Relaxed structures: P63mc BeO(10-10) on R-3m RbNdS2(10-14)

6 cells of BeO(10-10) on 2 of RbNdS2(10-14), with [1-210] along [1-210]; the film is strained by +4.0% and +3.6% in the plane and −1.6% along its normal. The learned potential PET-MAD placed the film on the substrate, for up to three pairs of terminations. DFT then relaxed up to 6 Å on each side of the interface, with the rest of the substrate held and the rest of the film rigid, and the same atoms of each slab alone.

The interface (84 Be, 12 Nd, 84 O, 12 Rb and 24 S atoms), relaxed in r2SCAN+rVV10:
216
Lattice="8.3916 0 0 0 9.0447 0 0 0 46.08" pbc="T T F"
S 0.003 1.717 6.84
S 4.198 1.717 6.84
Rb 2.103 8.158 6.851
Rb 6.299 8.158 6.851
Nd 2.098 3.547 7.15
Nd 6.293 3.547 7.15
S 0.001 5.561 7.201
S 4.197 5.561 7.201
S 2.098 3.72 9.955
S 6.294 3.72 9.955
Rb 0.002 1.155 10.103
Rb 4.197 1.155 10.103
Nd 4.195 5.734 10.082
Nd 8.391 5.734 10.082
S 2.097 7.674 10.279
S 6.293 7.674 10.279
S 0 5.791 13.022
S 4.196 5.791 13.022
Rb 2.098 3.205 13.227
Rb 6.294 3.205 13.227
Nd 2.098 7.728 13.227
Nd 6.294 7.728 13.227
S 0 0.62 13.433
S 4.196 0.62 13.433
S 2.098 7.737 16.09
S 6.294 7.737 16.09
Nd 0 0.629 16.296
Nd 4.196 0.629 16.296
Rb 0 5.152 16.296
Rb 4.196 5.152 16.296
S 2.098 2.567 16.502
S 6.294 2.567 16.502
S 4.19 0.665 19.15
S 8.386 0.674 19.13
Nd 2.112 2.594 19.385
Nd 6.266 2.595 19.385
Rb 2.121 7.117 19.364
Rb 6.256 7.118 19.365
S 8.384 4.526 19.562
S 4.188 4.512 19.675
Rb 8.38 0.052 22.258
S 2.081 2.597 22.31
S 6.284 2.598 22.307
Rb 4.18 0.07 22.37
Nd 8.377 4.628 22.364
Nd 4.181 4.583 22.62
S 2.127 6.528 22.607
S 6.233 6.529 22.61
Be 2.702 7.144 24.741
Be 5.635 7.144 24.745
Be 2.734 2.632 24.841
Be 5.601 2.632 24.848
O 2.818 4.213 24.84
O 5.518 4.211 24.839
O 8.364 4.194 24.776
O 2.765 8.72 24.852
O 5.571 8.72 24.854
O 8.363 8.7 24.91
Be 8.363 2.647 25.041
Be 8.363 7.18 25.087
O 4.168 1.98 25.386
O 4.169 6.489 25.399
Be 1.391 0.227 25.479
Be 4.167 0.213 25.469
Be 6.944 0.227 25.479
O 1.361 1.989 25.476
O 6.975 1.989 25.478
Be 1.41 4.803 25.477
Be 6.927 4.803 25.477
O 1.35 6.485 25.526
O 6.985 6.485 25.528
Be 4.167 4.804 25.559
Be 4.167 2.541 27.033
Be 4.168 7.076 27.006
Be 1.384 2.542 27.078
Be 6.951 2.542 27.079
O 1.37 4.236 27.067
O 4.168 4.24 27.101
O 6.966 4.236 27.067
Be 1.392 7.068 27.087
Be 6.943 7.068 27.089
O 1.377 8.76 27.103
O 4.167 8.761 27.085
O 6.959 8.761 27.104
Be 2.774 0.259 27.802
Be 5.561 0.259 27.802
Be 8.364 0.26 27.806
O 2.777 1.984 27.776
O 5.558 1.984 27.776
O 8.364 1.986 27.787
Be 2.769 4.797 27.813
Be 5.566 4.796 27.813
Be 8.364 4.798 27.803
O 2.78 6.499 27.785
O 5.555 6.498 27.785
O 8.364 6.502 27.804
Be 2.768 2.541 29.34
Be 5.566 2.541 29.34
Be 8.363 2.541 29.34
Be 2.768 7.063 29.34
Be 5.566 7.063 29.34
Be 8.363 7.063 29.34
O 2.769 4.24 29.358
O 5.567 4.24 29.358
O 8.364 4.24 29.358
O 2.769 8.762 29.358
O 5.567 8.762 29.358
O 8.364 8.762 29.358
Be 1.37 0.28 30.102
Be 4.168 0.28 30.102
Be 6.965 0.28 30.102
O 1.37 1.979 30.084
O 4.168 1.979 30.084
O 6.965 1.979 30.084
Be 1.37 4.802 30.102
Be 4.168 4.802 30.102
Be 6.965 4.802 30.102
O 1.37 6.502 30.084
O 4.168 6.502 30.084
O 6.965 6.502 30.084
Be 1.37 2.541 31.631
Be 4.167 2.541 31.631
Be 6.964 2.541 31.631
O 1.371 4.24 31.649
O 4.168 4.24 31.649
O 6.965 4.24 31.649
Be 1.37 7.063 31.631
Be 4.167 7.063 31.631
Be 6.964 7.063 31.631
O 1.371 8.762 31.649
O 4.168 8.762 31.649
O 6.965 8.762 31.649
Be 2.769 0.28 32.393
Be 5.566 0.28 32.393
Be 8.363 0.28 32.393
O 2.769 1.979 32.375
O 5.566 1.979 32.375
O 8.363 1.979 32.375
Be 2.769 4.802 32.393
Be 5.566 4.802 32.393
Be 8.363 4.802 32.393
O 2.769 6.502 32.375
O 5.566 6.502 32.375
O 8.363 6.502 32.375
Be 2.768 2.541 33.922
Be 5.566 2.541 33.922
Be 8.363 2.541 33.922
O 2.769 4.24 33.94
O 5.567 4.24 33.94
O 8.364 4.24 33.94
Be 2.768 7.063 33.922
Be 5.566 7.063 33.922
Be 8.363 7.063 33.922
O 2.769 8.762 33.94
O 5.567 8.762 33.94
O 8.364 8.762 33.94
Be 1.37 0.28 34.684
Be 4.168 0.28 34.684
Be 6.965 0.28 34.684
O 1.37 1.979 34.666
O 4.168 1.979 34.666
O 6.965 1.979 34.666
Be 1.37 4.802 34.684
Be 4.168 4.802 34.684
Be 6.965 4.802 34.684
O 1.37 6.502 34.666
O 4.168 6.502 34.666
O 6.965 6.502 34.666
Be 1.369 2.521 36.221
Be 4.167 2.521 36.221
Be 6.964 2.521 36.221
O 1.371 4.238 36.239
O 4.168 4.238 36.239
O 6.966 4.238 36.239
Be 1.369 7.044 36.221
Be 4.167 7.044 36.221
Be 6.964 7.044 36.221
O 1.371 8.761 36.239
O 4.168 8.761 36.239
O 6.966 8.761 36.239
Be 2.769 0.29 36.929
Be 5.566 0.29 36.929
Be 8.364 0.29 36.929
O 2.768 1.969 36.931
O 5.565 1.969 36.931
O 8.362 1.969 36.931
Be 2.769 4.813 36.929
Be 5.566 4.813 36.929
Be 8.364 4.813 36.929
O 2.768 6.492 36.931
O 5.565 6.492 36.931
O 8.362 6.492 36.931
Be 2.767 2.505 38.583
Be 5.564 2.505 38.583
Be 8.361 2.505 38.583
O 2.768 4.237 38.559
O 5.565 4.237 38.559
O 8.362 4.237 38.559
Be 2.767 7.028 38.583
Be 5.564 7.028 38.583
Be 8.361 7.028 38.583
O 2.768 8.76 38.559
O 5.565 8.76 38.559
O 8.362 8.76 38.559
Be 1.369 0.42 38.974
Be 4.166 0.42 38.974
Be 6.963 0.42 38.974
Be 1.369 4.943 38.974
Be 4.166 4.943 38.974
Be 6.963 4.943 38.974
O 1.368 1.928 39.158
O 4.165 1.928 39.158
O 6.963 1.928 39.158
O 1.368 6.45 39.158
O 4.165 6.45 39.158
O 6.963 6.45 39.158

The strained slab of P63mc BeO(10-10) alone (84 Be and 84 O atoms), relaxed in r2SCAN+rVV10:
168
Lattice="8.3916 0 0 0 9.0447 0 0 0 28" pbc="T T F"
O 2.76 4.231 6.845
O 5.557 4.231 6.844
O 8.354 4.231 6.844
O 2.76 8.753 6.844
O 5.557 8.753 6.844
O 8.354 8.753 6.844
Be 2.76 2.725 7.021
Be 5.557 2.724 7.021
Be 8.354 2.725 7.021
Be 2.76 7.247 7.021
Be 5.557 7.247 7.021
Be 8.354 7.247 7.021
Be 1.361 0.285 7.412
Be 4.159 0.285 7.412
Be 6.956 0.286 7.412
O 1.361 2.022 7.441
O 4.158 2.022 7.441
O 6.956 2.022 7.441
Be 1.361 4.808 7.412
Be 4.159 4.808 7.412
Be 6.956 4.808 7.412
O 1.361 6.544 7.442
O 4.158 6.544 7.441
O 6.956 6.545 7.441
Be 1.361 2.593 9.076
Be 4.159 2.593 9.076
Be 6.956 2.593 9.076
O 1.362 4.273 9.078
O 4.159 4.273 9.078
O 6.956 4.273 9.078
Be 1.361 7.115 9.076
Be 4.159 7.115 9.076
Be 6.956 7.115 9.076
O 1.362 8.796 9.078
O 4.159 8.795 9.078
O 6.956 8.795 9.078
Be 2.76 0.298 9.785
Be 5.558 0.298 9.785
Be 8.355 0.298 9.785
O 2.76 2.021 9.77
O 5.557 2.021 9.77
O 8.354 2.021 9.77
Be 2.76 4.82 9.785
Be 5.558 4.82 9.785
Be 8.354 4.82 9.785
O 2.76 6.543 9.77
O 5.557 6.543 9.77
O 8.354 6.543 9.77
Be 2.76 2.582 11.328
Be 5.557 2.582 11.328
Be 8.354 2.582 11.328
O 2.761 4.281 11.345
O 5.558 4.281 11.345
O 8.355 4.281 11.345
Be 2.76 7.104 11.328
Be 5.557 7.104 11.328
Be 8.354 7.104 11.328
O 2.761 8.803 11.345
O 5.558 8.803 11.345
O 8.355 8.803 11.345
Be 1.361 0.321 12.09
Be 4.159 0.321 12.09
Be 6.956 0.321 12.09
O 1.361 2.021 12.072
O 4.159 2.021 12.072
O 6.956 2.021 12.072
Be 1.361 4.844 12.09
Be 4.159 4.844 12.09
Be 6.956 4.844 12.09
O 1.361 6.543 12.072
O 4.159 6.543 12.072
O 6.956 6.543 12.072
Be 1.361 2.582 13.619
Be 4.158 2.582 13.619
Be 6.956 2.582 13.619
O 1.362 4.281 13.636
O 4.159 4.281 13.636
O 6.957 4.281 13.636
Be 1.361 7.104 13.619
Be 4.158 7.104 13.619
Be 6.956 7.104 13.619
O 1.362 8.803 13.636
O 4.159 8.803 13.636
O 6.957 8.803 13.636
Be 2.76 0.321 14.381
Be 5.557 0.321 14.381
Be 8.354 0.321 14.381
O 2.76 2.021 14.363
O 5.557 2.021 14.363
O 8.354 2.021 14.363
Be 2.76 4.844 14.381
Be 5.557 4.844 14.381
Be 8.354 4.844 14.381
O 2.76 6.543 14.363
O 5.557 6.543 14.363
O 8.354 6.543 14.363
Be 2.76 2.582 15.91
Be 5.557 2.582 15.91
Be 8.354 2.582 15.91
O 2.761 4.281 15.927
O 5.558 4.281 15.927
O 8.355 4.281 15.927
Be 2.76 7.104 15.91
Be 5.557 7.104 15.91
Be 8.354 7.104 15.91
O 2.761 8.803 15.927
O 5.558 8.803 15.927
O 8.355 8.803 15.927
Be 1.361 0.321 16.672
Be 4.159 0.321 16.672
Be 6.956 0.321 16.672
O 1.361 2.021 16.654
O 4.159 2.021 16.654
O 6.956 2.021 16.654
Be 1.361 4.844 16.672
Be 4.159 4.844 16.672
Be 6.956 4.844 16.672
O 1.361 6.543 16.654
O 4.159 6.543 16.654
O 6.956 6.543 16.654
Be 1.361 2.563 18.209
Be 4.158 2.563 18.209
Be 6.955 2.563 18.209
O 1.362 4.28 18.227
O 4.16 4.28 18.227
O 6.957 4.28 18.227
Be 1.361 7.085 18.209
Be 4.158 7.085 18.209
Be 6.955 7.085 18.209
O 1.362 8.802 18.227
O 4.16 8.802 18.227
O 6.957 8.802 18.227
Be 2.76 0.332 18.916
Be 5.558 0.332 18.916
Be 8.355 0.332 18.916
O 2.759 2.011 18.919
O 5.556 2.011 18.919
O 8.353 2.011 18.919
Be 2.76 4.854 18.916
Be 5.558 4.854 18.916
Be 8.355 4.854 18.916
O 2.759 6.533 18.919
O 5.556 6.533 18.919
O 8.353 6.533 18.919
O 2.759 4.279 20.546
O 5.556 4.279 20.546
O 8.353 4.279 20.546
O 2.759 8.801 20.546
O 5.556 8.801 20.546
O 8.353 8.801 20.546
Be 2.758 2.547 20.571
Be 5.555 2.547 20.571
Be 8.353 2.547 20.571
Be 2.758 7.069 20.571
Be 5.555 7.069 20.571
Be 8.353 7.069 20.571
Be 1.36 0.462 20.962
Be 4.157 0.462 20.962
Be 6.955 0.462 20.962
Be 1.36 4.984 20.962
Be 4.157 4.984 20.962
Be 6.955 4.984 20.962
O 1.359 1.969 21.146
O 4.157 1.969 21.146
O 6.954 1.969 21.146
O 1.359 6.492 21.146
O 4.157 6.492 21.146
O 6.954 6.492 21.146
